Relaxed structures: Fm-3m Pt(111) on Pna21 MgSiN2(100)

15 cells of Pt(111) on 3 of MgSiN2(100), with [01-1] along [01-1]; the film is strained by −0.6% and −3.8% in the plane and +3.1% along its normal. The learned potential PET-MAD placed the film on the substrate, for up to three pairs of terminations. DFT then relaxed up to 6 Å on each side of the interface, with the rest of the substrate held and the rest of the film rigid, and the same atoms of each slab alone.

The interface (Mg42N84Pt90Si42), relaxed in r2SCAN+rVV10:
258
Lattice="4.9739 6.4453 0 -9.9478 6.4453 0 0 0 44.8" pbc="T T F"
N -4.579 5.487 7.072
N 0.394 5.487 7.072
Mg -7.543 5.611 7.118
Mg -2.569 5.611 7.118
Mg 2.405 5.611 7.118
N -4.579 11.932 7.072
N 0.695 2.598 7.419
N -4.279 9.043 7.419
N 0.695 9.043 7.419
Si -2.662 2.469 7.633
Si -7.636 8.914 7.633
Si -2.662 8.914 7.633
N -1.778 3.856 7.863
Si -4.991 4.114 7.925
Si -0.017 4.114 7.925
N -6.752 10.301 7.863
N -1.778 10.301 7.863
Si -4.991 10.56 7.925
Mg -0.005 0.757 7.97
Mg -4.978 7.202 7.97
Mg -0.004 7.202 7.97
N -7.063 7.418 8.169
N -2.089 7.418 8.169
N 2.885 7.418 8.169
N -4.61 4.202 9.692
N 0.364 4.202 9.692
N -4.61 10.648 9.692
Mg -2.489 4.057 9.868
Mg 2.485 4.057 9.868
Si -7.539 7.231 9.898
Si -2.565 7.231 9.898
Si 2.409 7.231 9.898
Mg -2.489 10.502 9.868
N -9.252 7.056 9.984
N -4.278 7.056 9.984
N 0.696 7.056 9.984
N -6.755 5.838 10.513
N -1.781 5.838 10.513
N 3.193 5.838 10.513
Si -5.024 5.625 10.607
Si -0.05 5.625 10.607
Si -5.024 12.07 10.607
Mg -0.002 2.423 10.671
Mg -4.976 8.868 10.671
Mg -0.002 8.868 10.671
N -2.108 2.216 10.803
N -7.082 8.662 10.803
N -2.108 8.662 10.803
N -4.591 5.444 12.299
N 0.383 5.444 12.299
N -4.591 11.889 12.299
Mg -7.463 5.654 12.431
Mg -2.489 5.654 12.431
Mg 2.485 5.653 12.431
Si -2.552 2.414 12.502
Si -7.525 8.859 12.502
Si -2.551 8.859 12.502
N 0.694 2.606 12.615
N -4.28 9.052 12.615
N 0.694 9.052 12.615
N -1.793 3.839 13.129
N -6.767 10.284 13.129
N -1.793 10.284 13.129
Si -5.038 4.031 13.242
Si -0.065 4.031 13.242
Si -5.038 10.476 13.242
Mg -0.002 0.792 13.313
Mg -4.976 7.237 13.313
Mg -0.002 7.237 13.313
N -7.078 7.447 13.445
N -2.104 7.447 13.445
N 2.87 7.447 13.445
N -4.591 4.224 14.929
N 0.383 4.224 14.929
N -4.591 10.669 14.929
Mg -2.489 4.014 15.061
Mg 2.485 4.014 15.061
Si -7.525 7.254 15.132
Si -2.552 7.254 15.132
Si 2.422 7.254 15.132
Mg -2.489 10.46 15.061
N -9.254 7.061 15.245
N -4.28 7.061 15.245
N 0.694 7.061 15.245
N -6.767 5.829 15.759
N -1.793 5.829 15.759
N 3.181 5.829 15.759
Mg -0.003 2.431 15.943
Si -5.038 5.637 15.872
Si -0.065 5.637 15.872
Mg -4.976 8.876 15.943
Mg -0.002 8.876 15.943
Si -5.038 12.082 15.872
N -2.104 2.221 16.075
N -7.078 8.667 16.075
N -2.104 8.667 16.075
N -4.591 5.444 17.56
N 0.383 5.444 17.56
N -4.591 11.889 17.56
Mg -7.463 5.654 17.691
Mg -2.489 5.654 17.691
Mg 2.485 5.653 17.691
Si -2.552 2.414 17.763
Si -7.525 8.859 17.763
Si -2.551 8.859 17.763
N 0.694 2.606 17.875
N -4.28 9.052 17.875
N 0.694 9.052 17.875
N -1.793 3.839 18.39
N -6.767 10.284 18.39
N -1.793 10.284 18.39
Si -5.038 4.031 18.502
Si -0.065 4.031 18.502
Si -5.038 10.476 18.502
Mg -0.002 0.792 18.574
Mg -4.976 7.237 18.574
Mg -0.002 7.237 18.574
N -7.078 7.447 18.706
N -2.104 7.447 18.706
N 2.87 7.447 18.706
N -4.591 4.236 20.191
N 0.374 4.256 20.179
N -4.583 10.661 20.165
Mg 2.467 4.027 20.319
Mg -2.499 4.065 20.338
Mg -2.484 10.472 20.306
Si -7.507 7.254 20.39
Si -2.538 7.265 20.423
Si 2.416 7.264 20.408
N -9.244 7.052 20.507
N -4.265 7.067 20.506
N 0.69 7.072 20.512
N -6.752 5.828 21.014
N 3.167 5.831 21.041
Mg -0.059 2.438 21.071
Si -5.022 5.65 21.141
N -1.785 5.857 21.114
Si -5.058 12.06 21.083
Si -0.051 5.653 21.165
Mg -4.93 8.878 21.218
Mg 0.005 8.879 21.201
N -2.115 2.263 21.318
N -7.021 8.679 21.299
N -2.119 8.708 21.361
N -4.609 11.783 22.727
N -4.572 5.48 22.841
N 0.458 5.45 22.849
N 0.682 2.664 22.902
Mg -7.523 5.582 22.914
Si -7.58 8.816 22.947
Si -2.495 2.423 23.039
Mg 2.575 5.612 23.113
Si -2.522 8.868 23.08
N 0.75 9.08 23.095
Mg -2.473 5.73 23.16
N -4.254 9.01 23.197
Mg 0.183 0.775 23.601
N -1.757 3.863 23.731
Si -5.003 4.036 23.735
Si -0.005 3.998 23.704
N -6.734 10.122 23.732
N -1.785 10.342 23.674
N -7.352 7.341 23.795
N 3.093 7.462 23.832
Si -5.023 10.459 23.763
Mg -5.167 7.244 23.902
Mg 0.148 7.243 23.896
N -1.888 7.548 23.971
Pt -8.204 7.279 25.744
Pt -2.371 10.908 25.734
Pt -1.134 1.185 25.82
Pt 0.565 3.419 25.897
Pt -2.083 3.752 25.882
Pt -6.753 9.54 25.867
Pt -4.968 11.509 25.864
Pt -4.722 4.103 26.02
Pt -1.486 8.303 25.956
Pt -3.102 6.246 26.136
Pt -4.142 8.837 26.145
Pt 2.242 5.53 26.181
Pt 1.224 8.03 26.228
Pt -0.42 5.865 26.254
Pt -5.715 6.613 26.332
Pt 0.488 1.615 28.071
Pt -8.402 5.524 28.128
Pt -2.529 9.406 28.348
Pt -2.136 2.06 28.39
Pt 2.117 3.789 28.378
Pt -3.153 4.612 28.375
Pt 3.842 5.958 28.357
Pt -6.846 7.722 28.433
Pt 0.101 8.945 28.442
Pt -5.181 9.867 28.419
Pt -0.51 4.189 28.459
Pt -5.82 5.053 28.505
Pt -1.547 6.813 28.536
Pt -4.186 7.263 28.526
Pt 1.141 6.38 28.556
Pt -9.614 6.509 30.616
Pt -0.661 2.596 30.708
Pt -3.318 3.057 30.722
Pt -6.995 6.099 30.743
Pt -7.992 8.659 30.707
Pt -1.026 9.94 30.744
Pt -3.669 10.419 30.703
Pt -6.319 10.817 30.73
Pt 0.981 4.758 30.773
Pt -1.673 5.192 30.784
Pt -4.32 5.639 30.761
Pt 2.662 6.929 30.768
Pt -0.016 7.358 30.81
Pt -2.682 7.826 30.778
Pt -5.341 8.253 30.788
Pt -0.853 1.03 33.066
Pt 0.805 3.179 33.066
Pt -1.847 3.609 33.066
Pt -4.5 4.038 33.066
Pt 2.463 5.327 33.066
Pt -0.189 5.757 33.066
Pt -2.842 6.187 33.066
Pt -5.495 6.616 33.066
Pt -8.148 7.046 33.066
Pt 1.469 7.905 33.066
Pt -1.184 8.335 33.066
Pt -3.837 8.765 33.066
Pt -6.49 9.194 33.066
Pt -2.179 10.913 33.066
Pt -4.832 11.343 33.066
Pt 0.582 1.6 35.39
Pt -2.071 2.03 35.39
Pt 2.24 3.749 35.39
Pt -0.413 4.178 35.39
Pt -3.065 4.608 35.39
Pt -5.718 5.038 35.39
Pt -8.371 5.467 35.39
Pt 3.898 5.897 35.39
Pt 1.245 6.327 35.39
Pt -1.407 6.756 35.39
Pt -4.06 7.186 35.39
Pt -6.713 7.616 35.39
Pt 0.251 8.905 35.39
Pt -2.402 9.334 35.39
Pt -5.055 9.764 35.39
Pt -0.636 2.593 37.757
Pt -3.289 3.022 37.757
Pt 1.022 4.741 37.757
Pt -1.631 5.171 37.757
Pt -4.284 5.601 37.757
Pt -6.937 6.03 37.757
Pt -9.589 6.46 37.757
Pt 2.68 6.89 37.757
Pt 0.027 7.319 37.757
Pt -2.626 7.749 37.757
Pt -5.279 8.179 37.757
Pt -7.931 8.608 37.757
Pt -0.968 9.897 37.757
Pt -3.621 10.327 37.757
Pt -6.274 10.757 37.757

The strained slab of Fm-3m Pt(111) alone (Pt90), relaxed in r2SCAN+rVV10:
90
Lattice="4.9739 6.4453 0 -9.9478 6.4453 0 0 0 25.6" pbc="T T F"
Pt -0.938 1.259 6.981
Pt 0.721 3.407 6.981
Pt -1.932 3.837 6.981
Pt -4.585 4.266 6.981
Pt -7.238 4.696 6.981
Pt 2.378 5.556 6.981
Pt -0.274 5.985 6.981
Pt -2.927 6.415 6.981
Pt -5.58 6.844 6.981
Pt -8.233 7.274 6.981
Pt 1.384 8.134 6.981
Pt -1.269 8.563 6.981
Pt -3.922 8.993 6.981
Pt -6.574 9.423 6.981
Pt -4.917 11.571 6.981
Pt 0.53 1.793 9.331
Pt -2.122 2.223 9.331
Pt 2.188 3.942 9.332
Pt -0.464 4.371 9.332
Pt -3.117 4.801 9.332
Pt -5.77 5.23 9.332
Pt -8.423 5.66 9.331
Pt 3.847 6.09 9.332
Pt 1.194 6.52 9.332
Pt -1.459 6.949 9.331
Pt -4.112 7.379 9.332
Pt -6.765 7.808 9.332
Pt 0.199 9.098 9.331
Pt -2.454 9.527 9.332
Pt -5.107 9.957 9.332
Pt -0.668 2.735 11.646
Pt -3.32 3.164 11.646
Pt 0.99 4.883 11.646
Pt -1.662 5.313 11.646
Pt -4.315 5.742 11.646
Pt -6.968 6.172 11.646
Pt -9.62 6.602 11.646
Pt 2.649 7.032 11.646
Pt -0.004 7.461 11.646
Pt -2.657 7.891 11.646
Pt -5.31 8.321 11.646
Pt -7.963 8.751 11.646
Pt -0.999 10.039 11.646
Pt -3.652 10.469 11.646
Pt -6.305 10.899 11.646
Pt -0.857 1.1 13.959
Pt 0.801 3.248 13.959
Pt -1.852 3.678 13.959
Pt -4.505 4.107 13.959
Pt 2.459 5.396 13.959
Pt -0.194 5.826 13.959
Pt -2.847 6.256 13.959
Pt -5.5 6.686 13.959
Pt -8.152 7.115 13.959
Pt 1.464 7.975 13.959
Pt -1.189 8.404 13.959
Pt -3.842 8.834 13.959
Pt -6.494 9.264 13.959
Pt -2.184 10.982 13.959
Pt -4.836 11.412 13.959
Pt 0.577 1.669 16.284
Pt -2.075 2.099 16.284
Pt 2.235 3.818 16.284
Pt -0.417 4.247 16.284
Pt -3.07 4.677 16.284
Pt -5.723 5.107 16.284
Pt -8.376 5.537 16.284
Pt 3.893 5.966 16.284
Pt 1.241 6.396 16.284
Pt -1.412 6.826 16.284
Pt -4.065 7.255 16.284
Pt -6.718 7.685 16.284
Pt 0.246 8.974 16.284
Pt -2.407 9.404 16.284
Pt -5.06 9.833 16.284
Pt -0.641 2.662 18.65
Pt -3.294 3.092 18.65
Pt 1.017 4.81 18.65
Pt -1.636 5.24 18.65
Pt -4.289 5.67 18.65
Pt -6.941 6.099 18.65
Pt -9.594 6.529 18.65
Pt 2.675 6.959 18.65
Pt 0.022 7.389 18.65
Pt -2.631 7.818 18.65
Pt -5.283 8.248 18.65
Pt -7.936 8.678 18.65
Pt -0.973 9.967 18.65
Pt -3.625 10.396 18.65
Pt -6.278 10.826 18.65
